Relaxed structures: Y2O3

The outermost plane of Y on both faces of a (001) film of Y2O3 was replaced by Sc, Gd or Lu. The film has 20 atoms in its cell. They relaxed, at the in-plane lattice that an earlier step gave it.

A (001) film of Y2O3, about 13 Å thick, relaxed in PBEsol:
20
Lattice="5.9349 0 0 0 3.297 0 0 0 24.5123" pbc="T T F"
O 3.671 2.473 6.56
Y 1.562 2.473 6.697
O 0.4 0.824 7.185
Y 4.216 0.824 8.052
O 2.272 2.473 8.706
O 5.234 2.473 9.3
Y 1.15 0.824 9.79
O 3.076 0.824 10.973
O 0.798 2.473 11.441
Y 4.384 2.473 11.541
Y 1.551 0.824 12.972
O 5.137 0.824 13.071
O 2.859 2.473 13.539
Y 4.785 2.473 14.723
O 0.701 0.824 15.212
O 3.663 0.824 15.806
Y 1.718 2.473 16.46
O 5.535 2.473 17.328
Y 4.373 0.824 17.816
O 2.264 0.824 17.952

A (001) film of Y2O3, about 13 Å thick, relaxed in r2SCAN:
20
Lattice="5.9349 0 0 0 3.297 0 0 0 24.5123" pbc="T T F"
O 3.678 2.473 6.481
Y 1.564 2.473 6.617
O 0.392 0.824 7.088
Y 4.227 0.824 7.986
O 2.277 2.473 8.645
O 5.245 2.473 9.259
Y 1.162 0.824 9.763
O 3.078 0.824 10.964
O 0.797 2.473 11.428
Y 4.389 2.473 11.533
Y 1.546 0.824 12.979
O 5.138 0.824 13.085
O 2.857 2.473 13.548
Y 4.773 2.473 14.749
O 0.69 0.824 15.253
O 3.658 0.824 15.867
Y 1.708 2.473 16.527
O 5.543 2.473 17.424
Y 4.371 0.824 17.896
O 2.257 0.824 18.031

A (001) film of Y2O3, about 13 Å thick, with Sc for the outermost Y, relaxed in PBEsol:
20
Lattice="5.9349 0 0 0 3.297 0 0 0 24.3927" pbc="T T F"
O 3.592 2.473 6.483
Sc 1.659 2.473 6.826
O 0.576 0.824 6.992
Y 4.349 0.824 7.83
O 2.294 2.473 8.68
O 5.275 2.473 9.143
Y 1.19 0.824 9.74
O 3.065 0.824 10.968
O 0.782 2.473 11.37
Y 4.383 2.473 11.468
Y 1.552 0.824 12.924
O 5.153 0.824 13.022
O 2.87 2.473 13.425
Y 4.745 2.473 14.652
O 0.66 0.824 15.249
O 3.641 0.824 15.713
Y 1.586 2.473 16.563
O 5.359 2.473 17.401
Sc 4.276 0.824 17.567
O 2.343 0.824 17.91

A (001) film of Y2O3, about 13 Å thick, with Sc for the outermost Y, relaxed in r2SCAN:
20
Lattice="5.9349 0 0 0 3.297 0 0 0 24.3927" pbc="T T F"
O 3.593 2.473 6.411
Sc 1.655 2.473 6.75
O 0.569 0.824 6.904
Y 4.348 0.824 7.772
O 2.297 2.473 8.619
O 5.286 2.473 9.103
Y 1.198 0.824 9.71
O 3.07 0.824 10.952
O 0.781 2.473 11.356
Y 4.388 2.473 11.465
Y 1.547 0.824 12.928
O 5.154 0.824 13.036
O 2.865 2.473 13.44
Y 4.737 2.473 14.682
O 0.649 0.824 15.289
O 3.638 0.824 15.774
Y 1.587 2.473 16.62
O 5.366 2.473 17.489
Sc 4.28 0.824 17.643
O 2.342 0.824 17.981

A (001) film of Y2O3, about 13 Å thick, with Gd for the outermost Y, spin-polarized, relaxed in PBEsol:
20
Lattice="5.9349 0 0 0 3.297 0 0 0 24.3927" pbc="T T F"
O 3.692 2.473 6.528
Gd 1.556 2.473 6.596
O 0.409 0.824 7.235
Y 4.187 0.824 8.053
O 2.272 2.473 8.638
O 5.217 2.473 9.276
Y 1.135 0.824 9.719
O 3.083 0.824 10.891
O 0.804 2.473 11.381
Y 4.385 2.473 11.49
Y 1.55 0.824 12.902
O 5.131 0.824 13.011
O 2.852 2.473 13.502
Y 4.8 2.473 14.673
O 0.718 0.824 15.117
O 3.663 0.824 15.755
Y 1.748 2.473 16.339
O 5.526 2.473 17.158
Gd 4.379 0.824 17.797
O 2.243 0.824 17.865

A (001) film of Y2O3, about 13 Å thick, with Gd for the outermost Y, spin-polarized, relaxed in r2SCAN:
20
Lattice="5.9349 0 0 0 3.297 0 0 0 24.3927" pbc="T T F"
O 3.704 2.473 6.448
Gd 1.557 2.473 6.516
O 0.404 0.824 7.152
Y 4.197 0.824 7.99
O 2.281 2.473 8.579
O 5.227 2.473 9.238
Y 1.146 0.824 9.693
O 3.084 0.824 10.883
O 0.803 2.473 11.368
Y 4.389 2.473 11.484
Y 1.545 0.824 12.909
O 5.132 0.824 13.025
O 2.851 2.473 13.51
Y 4.789 2.473 14.7
O 0.708 0.824 15.155
O 3.654 0.824 15.814
Y 1.738 2.473 16.403
O 5.531 2.473 17.241
O 2.231 0.824 17.944
Gd 4.378 0.824 17.877

A (001) film of Y2O3, about 13 Å thick, with Lu for the outermost Y, relaxed in PBEsol:
20
Lattice="5.9349 0 0 0 3.297 0 0 0 24.3927" pbc="T T F"
O 3.667 2.473 6.482
Lu 1.601 2.473 6.696
O 0.441 0.824 7.012
Y 4.279 0.824 7.901
O 2.268 2.473 8.651
O 5.258 2.473 9.198
Y 1.167 0.824 9.743
O 3.068 0.824 10.938
O 0.793 2.473 11.382
Y 4.383 2.473 11.468
Y 1.552 0.824 12.925
O 5.142 0.824 13.011
O 2.867 2.473 13.455
Y 4.768 2.473 14.65
O 0.677 0.824 15.195
O 3.667 0.824 15.742
Y 1.656 2.473 16.492
O 5.494 2.473 17.381
Lu 4.334 0.824 17.697
O 2.268 0.824 17.91

A (001) film of Y2O3, about 13 Å thick, with Lu for the outermost Y, relaxed in r2SCAN:
20
Lattice="5.9349 0 0 0 3.297 0 0 0 24.3927" pbc="T T F"
O 3.669 2.473 6.408
Lu 1.601 2.473 6.62
O 0.435 0.824 6.915
Y 4.286 0.824 7.836
O 2.27 2.473 8.589
O 5.269 2.473 9.156
Y 1.177 0.824 9.715
O 3.072 0.824 10.926
O 0.792 2.473 11.368
Y 4.389 2.473 11.462
Y 1.546 0.824 12.93
O 5.143 0.824 13.025
O 2.863 2.473 13.466
Y 4.758 2.473 14.678
O 0.666 0.824 15.236
O 3.665 0.824 15.803
Y 1.649 2.473 16.557
O 5.5 2.473 17.477
Lu 4.334 0.824 17.772
O 2.266 0.824 17.985
